Relaxed structures: Si0.46875Ge0.53125/Si0.6875Ge0.3125 on Si0.8125Ge0.1875(001)

Each layer is strained to the substrate's lattice, and an alloy is one quasirandom cell.

Bulk Si0.46875Ge0.53125, strained in its (001) plane (17 Ge and 15 Si atoms), relaxed in r2SCAN+rVV10:
32
Lattice="7.74 0 0 0 7.74 0 0 0 11.1808" pbc="T T T"
Ge 3.904 0.012 0.664
Ge 7.704 0.014 0.723
Ge 0.026 3.857 0.723
Ge 3.844 3.859 0.664
Ge 1.95 0.003 2.101
Si 5.786 0.029 2.123
Ge 5.788 3.841 2.124
Si 1.952 3.865 2.101
Si 5.774 1.907 3.516
Ge 1.965 1.965 3.515
Ge 1.966 5.774 3.517
Ge 5.775 5.836 3.517
Si 3.894 1.934 4.911
Ge 7.713 1.934 4.911
Ge 0 5.805 4.948
Si 3.871 5.805 4.943
Si 0.025 0.012 6.321
Si 3.847 0.011 6.268
Si 3.902 3.859 6.268
Si 7.709 3.857 6.321
Si 1.951 0.03 7.661
Ge 5.792 0.026 7.666
Ge 1.95 3.84 7.66
Si 5.79 3.844 7.666
Si 1.965 1.908 9.062
Si 5.776 1.962 9.062
Ge 1.966 5.835 9.063
Ge 5.774 5.775 9.063
Ge 0 1.935 10.427
Si 3.87 1.936 10.429
Si 3.874 5.806 10.477
Ge 7.736 5.805 10.479

A superlattice of the two layers (44 Ge and 52 Si atoms), relaxed in r2SCAN:
96
Lattice="7.74 0 0 0 7.74 0 0 0 33.2927" pbc="T T T"
Ge 3.889 0.026 0.707
Ge 3.846 3.847 0.701
Ge 0.024 3.873 0.707
Ge 7.721 7.739 0.7
Ge 1.936 0.001 2.127
Si 5.803 0.022 2.118
Ge 5.8 3.849 2.135
Si 1.94 3.868 2.111
Si 5.787 1.904 3.511
Ge 1.954 1.968 3.526
Ge 1.961 5.77 3.531
Ge 5.781 5.84 3.526
Si 3.898 1.933 4.902
Ge 7.71 1.934 4.924
Si 3.872 5.804 4.944
Ge 7.739 5.804 4.96
Si 0.024 0.012 6.326
Si 3.847 0.012 6.263
Si 3.904 3.856 6.263
Si 7.707 3.857 6.327
Si 1.953 0.03 7.656
Ge 5.789 0.025 7.662
Ge 1.952 3.839 7.657
Si 5.788 3.842 7.663
Si 1.966 1.906 9.054
Si 5.774 1.961 9.053
Ge 1.967 5.837 9.057
Ge 5.772 5.773 9.055
Si 3.871 1.934 10.418
Ge 7.739 1.933 10.413
Si 3.875 5.805 10.468
Ge 7.734 5.806 10.47
Ge 3.911 0.013 11.832
Ge 3.842 3.857 11.832
Ge 7.697 0.016 11.894
Ge 0.027 3.853 11.887
Ge 1.952 0.005 13.256
Si 5.783 0.033 13.305
Ge 5.789 3.835 13.284
Si 1.95 3.861 13.267
Si 5.774 1.917 14.698
Ge 1.968 1.957 14.676
Ge 1.964 5.779 14.667
Ge 5.775 5.823 14.678
Ge 7.725 1.934 16.079
Si 3.884 1.953 16.082
Ge 0.004 5.804 16.098
Si 3.866 5.784 16.086
Si 3.849 3.87 17.437
Si 0.007 0.006 17.478
Si 0.02 3.863 17.475
Ge 3.864 7.737 17.463
Si 5.833 0.003 18.819
Si 1.942 3.884 18.823
Ge 5.796 3.865 18.817
Si 1.907 7.725 18.843
Ge 1.936 1.934 20.223
Ge 5.805 1.902 20.246
Si 1.909 5.805 20.19
Ge 5.832 5.835 20.222
Si 0.005 1.95 21.622
Si 3.865 1.898 21.626
Si 0.031 5.79 21.598
Ge 3.837 5.847 21.599
Si 0.005 3.874 22.949
Si 3.862 0.021 23.025
Ge 3.867 3.851 22.973
Ge 0.009 7.737 22.999
Si 1.955 0.004 24.388
Si 5.786 0.001 24.383
Ge 1.901 3.868 24.383
Ge 5.841 3.872 24.376
Si 1.928 1.909 25.749
Si 1.932 5.833 25.744
Si 5.808 5.828 25.749
Si 5.811 1.915 25.754
Si 0.008 1.919 27.1
Si 3.862 1.952 27.083
Si 0.003 5.824 27.095
Si 3.866 5.79 27.077
Si 0.031 3.871 28.416
Si 3.837 3.875 28.434
Si 0.003 0.001 28.466
Ge 3.868 7.737 28.469
Si 5.834 0.006 29.824
Si 1.925 3.892 29.81
Ge 5.812 3.866 29.774
Si 1.905 7.719 29.837
Ge 1.927 1.937 31.204
Ge 5.813 1.924 31.228
Si 1.902 5.804 31.189
Ge 5.841 5.818 31.202
Si 0.006 1.94 32.613
Si 3.864 1.935 32.592
Si 0.025 5.802 32.597
Ge 3.845 5.808 32.573
